Relaxed crystal structures

Y6MoO12 (R-3), relaxed in r2SCAN:
{"group": "R-3", "cell": {"a": 9.75, "c": 9.326}, "sites": [["Y", "18f", 0.0424, 0.2551, 0.6439], ["Mo", "3a", 0, 0, 0], ["O", "18f", 0.032, 0.2235, 0.4003], ["O", "18f", 0.038, 0.1828, 0.8879]]}

RbCuMo2O8 (P-3), relaxed in r2SCAN:
{"group": "P-3", "cell": {"a": 5.305, "c": 7.872}, "sites": [["Rb", "1b", 0, 0, 0.5], ["Cu", "1a", 0, 0, 0], ["Mo", "2d", "1/3", "2/3", 0.2091], ["O", "2d", "1/3", "2/3", 0.4279], ["O", "6g", 0.0456, 0.3176, 0.1456]]}

Ba4Mo3O12(AsO4) (C2), relaxed in r2SCAN:
{"group": "C2", "cell": {"a": 7.896, "b": 12.798, "c": 7.897, "beta": 89.97}, "sites": [["Ba", "2a", 0, 0.5, 0], ["Ba", "2b", 0, 0.0036, 0.5], ["Ba", "4c", 0.253, 0.2519, 0.2456], ["As", "2a", 0, 1.0019, 0], ["Mo", "2b", 0, 0.5018, 0.5], ["Mo", "4c", 0.2475, 0.2517, 0.7491], ["O", "4c", 0.1717, 0.0737, 0.0547], ["O", "4c", 0.9451, 0.9301, 0.1716], ["O", "4c", 0.1758, 0.5795, 0.5593], ["O", "4c", 0.9407, 0.4241, 0.6759], ["O", "4c", 0.4224, 0.1728, 0.8086], ["O", "4c", 0.0695, 0.1773, 0.6874], ["O", "4c", 0.1885, 0.3274, 0.9269], ["O", "4c", 0.3099, 0.3296, 0.5742]]}

Li12Mo5O20(AsO4) (P1), relaxed in r2SCAN:
{"group": "P1", "cell": {"a": 8.727, "b": 8.871, "c": 8.841, "alpha": 108.74, "beta": 107.21, "gamma": 107.37}, "sites": [["As", "1a", 0.5319, 0.9352, 0.7781], ["Mo", "1a", 0.9409, 0.7703, 0.5378], ["Mo", "1a", 0.7722, 0.5298, 0.9479], ["Mo", "1a", 0.4662, 0.0566, 0.2279], ["Mo", "1a", 0.0574, 0.2305, 0.4635], ["Mo", "1a", 0.2293, 0.4687, 0.0517], ["Li", "1a", 0.3998, 0.5681, 0.7942], ["Li", "1a", 0.5577, 0.8009, 0.3894], ["Li", "1a", 0.797, 0.395, 0.5662], ["Li", "1a", 0.6039, 0.4356, 0.2054], ["Li", "1a", 0.4374, 0.196, 0.6075], ["Li", "1a", 0.2093, 0.6118, 0.4398], ["Li", "1a", 0.8888, 0.1383, 0.7261], ["Li", "1a", 0.1303, 0.7251, 0.8912], ["Li", "1a", 0.7251, 0.891, 0.121], ["Li", "1a", 0.1092, 0.8673, 0.2765], ["Li", "1a", 0.8653, 0.2676, 0.1033], ["Li", "1a", 0.2769, 0.1087, 0.8701], ["O", "1a", 0.4276, 0.0618, 0.7441], ["O", "1a", 0.6404, 0.9655, 0.6443], ["O", "1a", 0.3933, 0.7218, 0.6844], ["O", "1a", 0.686, 0.0204, 0.9848], ["O", "1a", 0.0709, 0.7486, 0.4208], ["O", "1a", 0.7501, 0.42, 0.0801], ["O", "1a", 0.5824, 0.927, 0.249], ["O", "1a", 0.9236, 0.2504, 0.5776], ["O", "1a", 0.2518, 0.5796, 0.9206], ["O", "1a", 0.9555, 0.6423, 0.6541], ["O", "1a", 0.6421, 0.6478, 0.9613], ["O", "1a", 0.3474, 0.0421, 0.3572], ["O", "1a", 0.0459, 0.3598, 0.348], ["O", "1a", 0.3585, 0.3487, 0.0392], ["O", "1a", 0.7151, 0.6863, 0.3882], ["O", "1a", 0.686, 0.3756, 0.7234], ["O", "1a", 0.6185, 0.2803, 0.3164], ["O", "1a", 0.2809, 0.3129, 0.6179], ["O", "1a", 0.3137, 0.6234, 0.2752], ["O", "1a", 0.0245, 0.9949, 0.6917], ["O", "1a", 0.997, 0.6835, 0.0308], ["O", "1a", 0.312, 0.9725, 0.0042], ["O", "1a", 0.9724, 0.0068, 0.3085], ["O", "1a", 0.0041, 0.3175, 0.9691]]}

Rb8Mo3O12(AsO4) (P-1), relaxed in r2SCAN:
{"group": "P-1", "cell": {"a": 12.811, "b": 12.487, "c": 7.877, "alpha": 89.42, "beta": 116.51, "gamma": 89.82}, "sites": [["As", "2i", 0.1642, 0.2419, 0.223], ["Mo", "2i", 0.1762, 0.7481, 0.2224], ["Mo", "2i", 0.6745, -0.0002, 0.2244], ["Mo", "2i", 0.6756, 0.4968, 0.2185], ["Rb", "2i", 0.5095, 0.251, 0.2338], ["Rb", "2i", 0.518, 0.7469, 0.2443], ["Rb", "2i", 0.0126, -0.0034, 0.236], ["Rb", "2i", 0.0157, 0.4943, 0.2445], ["Rb", "2i", 0.8459, 0.2464, 0.2547], ["Rb", "2i", 0.8454, 0.7513, 0.2476], ["Rb", "2i", 0.3434, -0.0012, 0.2477], ["Rb", "2i", 0.345, 0.5003, 0.2587], ["O", "2i", 0.3115, 0.2667, 0.3473], ["O", "2i", 0.146, 0.3577, 0.0898], ["O", "2i", 0.0918, 0.2489, 0.3532], ["O", "2i", 0.1408, 0.1325, 0.0925], ["O", "2i", 0.329, 0.7434, 0.3711], ["O", "2i", 0.0951, 0.7536, 0.3544], ["O", "2i", 0.1461, 0.8635, 0.0764], ["O", "2i", 0.1375, 0.632, 0.0803], ["O", "2i", 0.8271, 0.0024, 0.3698], ["O", "2i", 0.5951, -0.0045, 0.3603], ["O", "2i", 0.6366, 0.1162, 0.0789], ["O", "2i", 0.6429, 0.8848, 0.0812], ["O", "2i", 0.828, 0.4919, 0.3678], ["O", "2i", 0.5932, 0.4972, 0.3491], ["O", "2i", 0.6446, 0.6147, 0.0778], ["O", "2i", 0.6396, 0.3832, 0.0712]]}

Ba6Mo5O20(AsO4) (P-1), relaxed in r2SCAN:
{"group": "P-1", "cell": {"a": 7.922, "b": 12.525, "c": 13.914, "alpha": 79.77, "beta": 73.76, "gamma": 108.63}, "sites": [["As", "2i", 0.919, 0.6932, 0.1278], ["Mo", "2i", 0.577, 0.0381, 0.1261], ["Mo", "2i", 0.2469, 0.3718, 0.1258], ["Mo", "2i", 0.7519, 0.8755, 0.6264], ["Mo", "2i", 0.4236, 0.2105, 0.6229], ["Mo", "2i", 0.083, 0.5424, 0.6258], ["Ba", "2i", 0.0792, 0.0369, 0.1242], ["Ba", "2i", 0.7518, 0.3732, 0.1222], ["Ba", "2i", 0.4137, 0.7071, 0.1274], ["Ba", "2i", 0.9244, 0.2113, 0.6232], ["Ba", "2i", 0.5766, 0.54, 0.6279], ["Ba", "2i", 0.2514, 0.8775, 0.6253], ["O", "2i", 0.9602, 0.7926, 0.1969], ["O", "2i", 0.8234, 0.7709, 0.0575], ["O", "2i", 0.7506, 0.5606, 0.1985], ["O", "2i", 0.1227, 0.6908, 0.0541], ["O", "2i", 0.641, 0.1301, 0.2038], ["O", "2i", 0.4024, 0.8961, 0.2033], ["O", "2i", 0.7836, 0.0202, 0.0532], ["O", "2i", 0.4774, 0.1046, 0.0462], ["O", "2i", 0.3102, 0.4646, 0.2031], ["O", "2i", 0.0785, 0.2276, 0.2009], ["O", "2i", 0.4537, 0.359, 0.0465], ["O", "2i", 0.1437, 0.4354, 0.0469], ["O", "2i", 0.8208, 0.9699, 0.7018], ["O", "2i", 0.5863, 0.7324, 0.7057], ["O", "2i", 0.9593, 0.8626, 0.5482], ["O", "2i", 0.6439, 0.937, 0.5487], ["O", "2i", 0.4962, 0.3038, 0.6977], ["O", "2i", 0.2538, 0.0684, 0.7027], ["O", "2i", 0.6293, 0.1944, 0.5463], ["O", "2i", 0.3157, 0.274, 0.5462], ["O", "2i", 0.1469, 0.6359, 0.7027], ["O", "2i", 0.9202, 0.3974, 0.7027], ["O", "2i", 0.2922, 0.5324, 0.5469], ["O", "2i", 0.9733, 0.6038, 0.5491]]}

Ba6Mo5O20(AsO4) (P-1), relaxed in r2SCAN:
{"group": "P-1", "cell": {"a": 12.504, "b": 15.84, "c": 7.521, "alpha": 89.86, "beta": 120.19, "gamma": 108.28}, "sites": [["As", "2i", 0.8214, 0.1366, 0.7554], ["Mo", "2i", 0.8329, 0.6441, 0.7466], ["Mo", "2i", 0.1663, 0.9805, 0.7547], ["Mo", "2i", 0.166, 0.4795, 0.7491], ["Mo", "2i", 0.5001, 0.8122, 0.7542], ["Mo", "2i", 0.4991, 0.3121, 0.7498], ["Ba", "2i", 0.1616, 0.2285, 0.7476], ["Ba", "2i", 0.1676, 0.732, 0.7561], ["Ba", "2i", 0.4965, 0.0603, 0.7437], ["Ba", "2i", 0.5016, 0.5635, 0.7514], ["Ba", "2i", 0.8339, 0.8947, 0.7485], ["Ba", "2i", 0.8353, 0.3953, 0.7534], ["O", "2i", 0.9899, 0.1648, 0.8943], ["O", "2i", 0.8298, 0.2236, 0.6164], ["O", "2i", 0.7601, 0.1545, 0.8975], ["O", "2i", 0.7448, 0.0333, 0.6085], ["O", "2i", 0.0017, 0.6555, 0.8958], ["O", "2i", 0.77, 0.6579, 0.9052], ["O", "2i", 0.7413, 0.5334, 0.5932], ["O", "2i", 0.8187, 0.7291, 0.5913], ["O", "2i", 0.3364, 0.9955, 0.9095], ["O", "2i", 0.0986, 0.9945, 0.9065], ["O", "2i", 0.0765, 0.8693, 0.6057], ["O", "2i", 0.1523, 0.0641, 0.5958], ["O", "2i", 0.336, 0.4934, 0.9032], ["O", "2i", 0.1012, 0.4908, 0.9062], ["O", "2i", 0.076, 0.3688, 0.5947], ["O", "2i", 0.1512, 0.5646, 0.5945], ["O", "2i", 0.6697, 0.8242, 0.9035], ["O", "2i", 0.435, 0.8249, 0.9097], ["O", "2i", 0.4045, 0.7023, 0.5958], ["O", "2i", 0.4831, 0.8956, 0.5967], ["O", "2i", 0.6695, 0.3276, 0.9059], ["O", "2i", 0.432, 0.3227, 0.9039], ["O", "2i", 0.4116, 0.2021, 0.5936], ["O", "2i", 0.4847, 0.3969, 0.5941]]}

Sr6Mo5O20(AsO4) (P-1), relaxed in r2SCAN:
{"group": "P-1", "cell": {"a": 12.057, "b": 15.257, "c": 7.122, "alpha": 89.83, "beta": 120.81, "gamma": 108.39}, "sites": [["As", "2i", 0.8228, 0.1356, 0.7545], ["Mo", "2i", 0.8335, 0.6448, 0.7485], ["Mo", "2i", 0.1672, 0.9803, 0.7546], ["Mo", "2i", 0.1662, 0.4797, 0.7487], ["Mo", "2i", 0.5017, 0.8126, 0.757], ["Mo", "2i", 0.4991, 0.3118, 0.7502], ["Sr", "2i", 0.1609, 0.2282, 0.7462], ["Sr", "2i", 0.1672, 0.7319, 0.758], ["Sr", "2i", 0.4976, 0.0609, 0.7447], ["Sr", "2i", 0.5014, 0.5631, 0.7513], ["Sr", "2i", 0.8346, 0.896, 0.7491], ["Sr", "2i", 0.8349, 0.3959, 0.7534], ["O", "2i", -0.0015, 0.1695, 0.8979], ["O", "2i", 0.8186, 0.2272, 0.605], ["O", "2i", 0.7573, 0.1488, 0.9052], ["O", "2i", 0.7463, 0.0287, 0.5957], ["O", "2i", 0.0115, 0.661, 0.9054], ["O", "2i", 0.7653, 0.6536, 0.9142], ["O", "2i", 0.7435, 0.5292, 0.5853], ["O", "2i", 0.8133, 0.7339, 0.5866], ["O", "2i", 0.3478, 1.0026, 0.9178], ["O", "2i", 0.0941, 0.9891, 0.9131], ["O", "2i", 0.0801, 0.8642, 0.598], ["O", "2i", 0.1451, 0.0676, 0.588], ["O", "2i", 0.3459, 0.4994, 0.912], ["O", "2i", 0.0965, 0.4866, 0.9126], ["O", "2i", 0.0779, 0.364, 0.5862], ["O", "2i", 0.1452, 0.5686, 0.5866], ["O", "2i", 0.6811, 0.8307, 0.9135], ["O", "2i", 0.4292, 0.8197, 0.9167], ["O", "2i", 0.4073, 0.6982, 0.5873], ["O", "2i", 0.477, 0.8991, 0.5904], ["O", "2i", 0.679, 0.3328, 0.9128], ["O", "2i", 0.4282, 0.3184, 0.913], ["O", "2i", 0.4127, 0.1969, 0.5859], ["O", "2i", 0.4779, 0.4, 0.5859]]}
